Relaxed structures from a DFT study of Rh on W's site in free-standing monolayer 2H-WS2

They can include metastable forms and reference structures, such as a clean host or a free molecule. Learned potentials proposed many of the starting structures, and made any amorphous part.

A slab (RhS72W35, charge +2, net moment 1 μB), relaxed in rev-vdW-DF2:
108
Lattice="19.0394 0 0 -9.5197 16.4886 0 0 0 19" pbc="T T F"
S 6.32 12.802 7.94
S 7.813 15.503 7.865
S 4.727 15.56 7.94
S -0.008 1.829 8.021
S 3.165 1.827 7.989
S 6.345 1.836 7.967
S 9.518 1.836 7.958
S 12.691 1.837 7.953
S 15.877 1.832 7.952
S -1.584 4.605 7.963
S 1.588 4.587 7.97
S 4.762 4.577 7.967
S 7.934 4.581 7.96
S 11.105 4.582 7.957
S 14.278 4.583 7.957
S -3.175 7.331 7.963
S 0.001 7.334 7.965
S 3.175 7.326 7.965
S 6.349 7.325 7.958
S 9.521 7.327 7.957
S 12.692 7.328 7.958
S -4.758 10.074 7.963
S -1.587 10.076 7.964
S 1.584 10.074 7.962
S 4.757 10.069 7.958
S 7.936 10.072 7.953
S 11.108 10.074 7.957
S -6.324 12.815 7.962
S -3.168 12.823 7.965
S -0.003 12.824 7.962
S 3.159 12.816 7.953
S 9.525 12.834 7.952
S -7.939 15.568 8.021
S -4.753 15.57 7.97
S -1.587 15.575 7.965
S 1.578 15.574 7.958
W 6.352 0.006 9.545
W 9.52 0.006 9.538
W 12.686 0.005 9.531
W 14.283 2.747 9.53
W -1.585 2.78 9.537
W 7.936 2.751 9.54
W 11.106 2.75 9.534
W 0.003 5.507 9.547
W 3.181 5.497 9.546
W 6.35 5.497 9.54
W 9.521 5.497 9.536
W 12.692 5.496 9.535
W 15.859 5.498 9.54
W -1.588 8.245 9.542
W 1.589 8.245 9.542
W 4.765 8.241 9.538
W 7.935 8.243 9.534
W 11.106 8.243 9.535
W 14.275 8.242 9.539
W -3.173 10.991 9.542
W 0 10.992 9.54
W 3.172 10.99 9.536
W 6.348 10.984 9.531
W 9.52 10.996 9.53
W 12.691 10.985 9.54
W -7.904 13.726 9.537
W -4.749 13.737 9.547
W -1.585 13.742 9.542
W 1.584 13.741 9.536
W 4.747 13.733 9.523
W 7.902 13.73 9.505
W 6.322 16.466 9.504
Rh 0.101 0.059 9.64
W 4.763 2.75 9.55
W 1.588 2.777 9.566
W -6.32 16.476 9.566
S 7.934 15.573 11.037
S 3.181 1.837 11.135
S 6.356 1.837 11.123
S 9.524 1.836 11.116
S 12.695 1.835 11.109
S 15.871 1.814 11.095
S -0.002 1.88 11.134
S -1.591 4.6 11.124
S 1.592 4.608 11.134
S 4.769 4.586 11.123
S 7.938 4.583 11.116
S 11.106 4.581 11.112
S 14.275 4.576 11.113
S -3.178 7.33 11.117
S 0 7.338 11.123
S 3.179 7.333 11.119
S 6.352 7.33 11.116
S 9.52 7.328 11.112
S 12.689 7.326 11.115
S -4.761 10.071 11.117
S -1.586 10.077 11.118
S 1.588 10.078 11.117
S 4.762 10.075 11.112
S 7.937 10.076 11.109
S 11.101 10.075 11.113
S -6.332 12.812 11.124
S -3.164 12.82 11.122
S 0.002 12.825 11.117
S 3.169 12.822 11.111
S 6.334 12.819 11.1
S 9.507 12.838 11.095
S -7.892 15.547 11.134
S -4.732 15.563 11.134
S -1.579 15.575 11.119
S 1.586 15.575 11.112
S 4.749 15.565 11.1

A slab (RhS72W35, charge +1), relaxed in rev-vdW-DF2:
108
Lattice="19.0394 0 0 -9.5197 16.4886 0 0 0 19" pbc="T T F"
S 7.684 15.431 7.744
S 6.287 12.764 7.938
S 4.674 15.55 7.937
S 6.343 1.838 8.023
S 9.515 1.835 7.995
S 12.691 1.836 7.971
S 15.905 1.836 7.956
S -1.566 4.596 8.011
S 1.597 4.577 8.033
S 4.763 4.574 8.022
S 7.934 4.58 8
S 11.108 4.582 7.983
S 14.289 4.583 7.978
S -3.169 7.33 7.993
S 0.004 7.327 8.008
S 3.172 7.32 8.008
S 6.347 7.323 7.994
S 9.523 7.329 7.983
S 12.696 7.33 7.982
S -4.756 10.08 7.993
S -1.59 10.074 8
S 1.575 10.065 7.997
S 4.742 10.056 7.983
S 7.936 10.074 7.971
S 11.113 10.084 7.978
S -6.323 12.835 8.012
S -3.173 12.828 8.008
S -0.016 12.82 7.997
S 3.133 12.801 7.968
S 9.542 12.857 7.958
S -4.757 15.582 8.034
S -1.594 15.576 8.009
S 1.559 15.568 7.983
S 0.012 1.802 8.112
S 3.169 1.829 8.073
S -7.952 15.599 8.115
W 7.878 13.749 9.445
W 6.325 16.435 9.44
W 12.671 0 9.546
W 14.295 2.737 9.539
W 6.336 10.974 9.546
W 9.518 11.011 9.54
W 4.727 13.722 9.519
W 6.36 0.007 9.6
W 9.519 0.003 9.574
W 11.113 2.75 9.559
W -1.563 2.77 9.584
W 4.774 2.756 9.615
W 7.943 2.754 9.583
W 0.01 5.509 9.597
W 3.186 5.504 9.599
W 6.356 5.502 9.582
W 9.527 5.501 9.564
W 12.699 5.495 9.556
W 15.863 5.497 9.569
W -1.588 8.245 9.577
W 1.587 8.245 9.583
W 4.763 8.242 9.573
W 7.938 8.25 9.559
W 11.108 8.25 9.557
W 14.277 8.243 9.564
W -3.174 10.991 9.578
W -0.005 10.99 9.576
W 3.164 10.986 9.563
W 12.692 10.989 9.569
W -7.903 13.75 9.587
W -4.743 13.742 9.598
W -1.586 13.74 9.583
W 1.576 13.735 9.563
W 1.595 2.787 9.651
W -6.307 16.476 9.652
Rh 0.256 0.146 9.822
S 7.938 15.576 10.983
S 9.538 1.838 11.148
S 12.709 1.83 11.124
S 15.879 1.769 11.085
S 11.116 4.581 11.135
S 14.28 4.561 11.13
S -3.182 7.328 11.146
S 6.361 7.342 11.148
S 9.526 7.336 11.136
S 12.689 7.326 11.135
S -4.764 10.068 11.146
S 4.759 10.08 11.14
S 7.939 10.091 11.124
S 11.091 10.086 11.131
S 3.171 12.823 11.131
S 6.338 12.831 11.08
S 9.472 12.866 11.089
S 1.59 15.57 11.14
S 4.762 15.563 11.079
S 6.374 1.841 11.176
S 3.204 1.85 11.212
S -1.599 4.601 11.159
S 1.602 4.633 11.197
S 4.781 4.6 11.176
S 7.951 4.591 11.153
S -0.003 7.344 11.165
S 3.183 7.345 11.163
S -1.589 10.075 11.154
S 1.586 10.081 11.152
S -6.334 12.803 11.161
S -3.161 12.813 11.165
S 0.004 12.822 11.152
S -4.705 15.559 11.198
S -1.567 15.572 11.163
S 0.004 1.947 11.255
S -7.83 15.518 11.256

A slab (RhS72W35, net moment 1 μB), relaxed in rev-vdW-DF2:
108
Lattice="19.0394 0 0 -9.5197 16.4886 0 0 0 19" pbc="T T F"
S 7.738 15.427 7.732
S 12.705 1.831 7.936
S 15.929 1.832 7.933
S 11.114 4.574 7.946
S 14.298 4.575 7.943
S 9.525 7.316 7.944
S 12.702 7.32 7.944
S 4.74 10.054 7.94
S 7.929 10.053 7.927
S 11.118 10.064 7.937
S 3.136 12.804 7.926
S 6.287 12.754 7.883
S 9.544 12.806 7.907
S 4.696 15.549 7.896
S 1.565 15.568 7.943
S 3.155 1.837 8.042
S 6.335 1.837 7.986
S 9.517 1.831 7.957
S -1.561 4.607 7.983
S 1.602 4.609 8
S 4.76 4.575 7.988
S 7.933 4.574 7.963
S -3.167 7.335 7.955
S 0.003 7.341 7.971
S 3.172 7.331 7.97
S 6.344 7.315 7.956
S -4.758 10.079 7.952
S -1.593 10.082 7.959
S 1.573 10.073 7.956
S -6.332 12.831 7.959
S -3.182 12.833 7.968
S -0.018 12.824 7.955
S -4.779 15.586 7.992
S -1.601 15.577 7.968
S 0.035 1.876 8.062
S -8.005 15.592 8.084
W 7.894 13.696 9.398
W 6.352 16.421 9.406
W 9.519 0 9.533
W 7.942 2.747 9.544
W 11.12 2.743 9.52
W 14.307 2.732 9.505
W -3.175 5.506 9.533
W 6.355 5.497 9.545
W 9.53 5.491 9.526
W 12.705 5.487 9.519
W -4.761 8.244 9.525
W 4.763 8.246 9.534
W 7.937 8.237 9.518
W 11.112 8.236 9.517
W -1.589 8.256 9.539
W 1.587 8.257 9.545
W -3.178 10.994 9.536
W -0.007 10.997 9.534
W 3.164 10.989 9.52
W 6.333 10.969 9.501
W 9.514 10.979 9.497
W 12.692 10.989 9.526
W -1.591 13.742 9.541
W 1.577 13.736 9.52
W 4.737 13.718 9.474
W 11.11 13.694 9.539
W 3.162 16.482 9.505
W 6.348 0.004 9.558
W -1.547 2.785 9.564
W 1.592 2.833 9.626
W 4.768 2.758 9.579
W 0.013 5.533 9.566
W 3.191 5.522 9.566
W -4.76 13.744 9.554
W -6.335 16.468 9.606
Rh 0.299 0.306 9.78
S 8.008 15.579 10.894
S 6.343 12.824 11.041
S 4.779 15.557 11.037
S 6.368 1.836 11.135
S 9.54 1.832 11.107
S 12.718 1.822 11.084
S 15.895 1.759 11.052
S -1.599 4.624 11.126
S 4.781 4.6 11.14
S 7.952 4.583 11.113
S 11.121 4.573 11.096
S 14.288 4.557 11.094
S -3.182 7.337 11.108
S 6.359 7.337 11.108
S 9.528 7.326 11.095
S 12.694 7.319 11.096
S -0.004 7.365 11.131
S 3.185 7.362 11.127
S -4.767 10.072 11.105
S -1.593 10.086 11.114
S 1.586 10.093 11.112
S 4.759 10.084 11.098
S 7.932 10.074 11.082
S 11.094 10.071 11.088
S -6.345 12.803 11.123
S -3.171 12.819 11.119
S 0.001 12.828 11.109
S 3.176 12.826 11.086
S 9.47 12.822 11.05
S -1.575 15.572 11.12
S 1.595 15.568 11.097
S 3.196 1.848 11.171
S 1.61 4.672 11.171
S -7.878 15.519 11.192
S -4.729 15.561 11.151
S 0.01 2.035 11.268

A slab (RhS72W35, charge -1), relaxed in rev-vdW-DF2:
108
Lattice="19.0394 0 0 -9.5197 16.4886 0 0 0 19" pbc="T T F"
S 7.788 15.42 7.72
S 9.519 1.827 7.93
S 12.718 1.827 7.909
S 15.955 1.829 7.917
S 7.932 4.567 7.938
S 11.119 4.567 7.921
S 14.308 4.57 7.918
S -3.165 7.343 7.928
S 3.173 7.342 7.946
S 6.341 7.308 7.931
S 9.527 7.305 7.917
S 12.707 7.312 7.917
S 0.004 7.356 7.945
S 7.923 10.034 7.898
S 11.122 10.047 7.91
S -4.761 10.082 7.922
S -1.595 10.091 7.93
S 1.573 10.081 7.928
S 4.741 10.055 7.91
S -6.349 12.833 7.922
S -3.193 12.838 7.94
S -0.02 12.83 7.924
S 3.143 12.807 7.896
S 6.302 12.75 7.851
S 9.545 12.753 7.868
S 4.716 15.547 7.866
S -1.608 15.578 7.939
S 1.571 15.568 7.914
S 3.142 1.844 8.025
S 6.327 1.835 7.961
S 0.05 1.944 8.021
S -1.557 4.623 7.964
S 1.606 4.637 7.979
S 4.755 4.575 7.966
S -4.802 15.588 7.963
S -8.08 15.598 8.09
W 4.75 13.716 9.442
W 7.93 13.656 9.374
W 6.384 16.405 9.376
W 6.337 0 9.529
W 7.941 2.741 9.517
W 11.126 2.735 9.492
W 14.321 2.726 9.48
W -1.534 2.806 9.549
W -3.174 5.517 9.508
W 3.194 5.539 9.545
W 6.353 5.492 9.521
W 9.532 5.482 9.499
W 12.712 5.479 9.493
W 0.016 5.556 9.547
W -4.76 8.247 9.497
W 7.936 8.223 9.491
W 11.116 8.222 9.489
W -1.59 8.268 9.513
W 1.587 8.27 9.52
W 4.763 8.251 9.508
W 9.512 10.95 9.468
W -6.348 10.992 9.496
W -3.183 10.999 9.506
W -0.008 11.005 9.505
W 3.167 10.993 9.491
W 6.33 10.966 9.471
W 11.071 13.647 9.508
W -4.778 13.745 9.523
W -1.596 13.744 9.51
W 1.58 13.737 9.489
W 0 16.485 9.502
W 3.175 16.477 9.475
W 4.762 2.758 9.557
W 1.588 2.872 9.613
W -6.36 16.46 9.577
Rh 0.34 0.412 9.744
S 8.073 15.58 10.828
S 15.914 1.75 11.023
S 6.354 12.82 11.012
S 9.468 12.771 11.036
S 4.8 15.553 11.005
S 3.188 1.846 11.145
S 6.363 1.83 11.107
S 9.543 1.825 11.078
S 12.729 1.814 11.054
S -1.6 4.647 11.104
S 4.78 4.6 11.118
S 7.953 4.576 11.086
S 11.127 4.565 11.068
S 14.295 4.551 11.067
S -3.182 7.348 11.082
S 6.357 7.333 11.082
S 9.53 7.316 11.068
S 12.7 7.312 11.068
S -0.005 7.386 11.109
S 3.187 7.378 11.104
S -4.771 10.076 11.076
S -1.595 10.098 11.085
S 1.586 10.106 11.083
S 4.76 10.089 11.071
S 7.925 10.056 11.054
S 11.1 10.055 11.059
S -6.363 12.804 11.1
S -3.182 12.825 11.086
S 0 12.835 11.078
S 3.182 12.831 11.053
S -7.926 15.519 11.145
S -4.75 15.561 11.12
S -1.581 15.572 11.088
S 1.601 15.567 11.064
S 1.615 4.706 11.156
S 0.011 2.103 11.28

A slab (RhS72W35, charge -2, net moment 1 μB), relaxed in rev-vdW-DF2:
108
Lattice="19.0394 0 0 -9.5197 16.4886 0 0 0 19" pbc="T T F"
S -6.283 12.781 7.838
S 6.279 12.776 7.837
S 9.519 12.815 7.838
S -7.768 15.524 7.769
S 7.759 15.515 7.761
S 6.345 1.843 7.916
S 9.52 1.835 7.911
S 12.697 1.842 7.916
S 3.154 1.878 7.943
S 15.892 1.873 7.945
S 4.754 4.588 7.924
S 7.931 4.58 7.913
S 11.11 4.579 7.913
S 14.287 4.586 7.924
S -3.16 7.319 7.914
S 0 7.314 7.928
S 3.16 7.319 7.914
S 6.339 7.322 7.902
S 9.52 7.321 7.896
S 12.701 7.321 7.902
S -4.737 10.056 7.885
S -1.577 10.064 7.9
S 1.575 10.064 7.9
S 4.735 10.055 7.885
S 7.923 10.065 7.871
S 11.115 10.065 7.871
S -3.145 12.813 7.883
S -0.001 12.818 7.894
S 3.141 12.812 7.883
S -4.704 15.568 7.861
S -1.575 15.575 7.9
S 1.574 15.574 7.9
S 4.701 15.565 7.862
S -1.57 4.558 7.969
S 1.572 4.559 7.969
S 0.004 1.674 8.157
Rh 9.511 15.879 9.233
W 3.274 0.022 9.448
W 15.767 0.013 9.446
W -6.329 10.981 9.444
W 6.327 10.978 9.444
W 9.519 10.997 9.425
W -7.849 13.73 9.382
W -4.737 13.728 9.443
W 4.734 13.725 9.443
W 7.844 13.726 9.381
W 9.519 -0.001 9.482
W 7.937 2.749 9.487
W 11.105 2.748 9.487
W 4.765 2.761 9.502
W 14.278 2.758 9.502
W -3.171 5.509 9.506
W 0.001 5.511 9.536
W 3.172 5.511 9.506
W 6.348 5.502 9.488
W 9.52 5.498 9.481
W 12.693 5.501 9.488
W -4.753 8.244 9.476
W -1.584 8.249 9.491
W 1.583 8.249 9.491
W 4.753 8.243 9.476
W 7.931 8.249 9.463
W 11.109 8.249 9.463
W -3.163 10.987 9.466
W -0.001 10.99 9.476
W 3.161 10.986 9.466
W -1.578 13.737 9.47
W 1.576 13.736 9.47
W -3.161 16.479 9.476
W 3.16 16.478 9.476
W -1.587 2.765 9.594
W 1.596 2.766 9.594
S 9.518 12.863 10.948
S -7.921 15.599 10.909
S 7.911 15.587 10.915
S 9.52 7.342 11.042
S 12.688 7.342 11.05
S -4.758 10.082 11.039
S 4.756 10.081 11.039
S 7.939 10.097 11.016
S 11.099 10.098 11.016
S -6.338 12.821 11.01
S -3.169 12.82 11.036
S 3.166 12.819 11.036
S 6.333 12.817 11.009
S -4.737 15.544 11.048
S 4.734 15.542 11.047
S 3.205 1.812 11.082
S 6.358 1.826 11.062
S 9.521 1.829 11.061
S 12.684 1.825 11.062
S 15.841 1.807 11.079
S -1.602 4.627 11.116
S 1.604 4.628 11.117
S 4.77 4.593 11.075
S 7.937 4.585 11.059
S 11.104 4.584 11.059
S 14.271 4.59 11.075
S -3.177 7.346 11.068
S 3.177 7.346 11.068
S 6.352 7.343 11.05
S 0 7.356 11.083
S -1.587 10.086 11.055
S 1.585 10.085 11.055
S -0.001 12.822 11.05
S -1.582 15.564 11.054
S 1.581 15.564 11.054
S 0.003 1.991 11.239
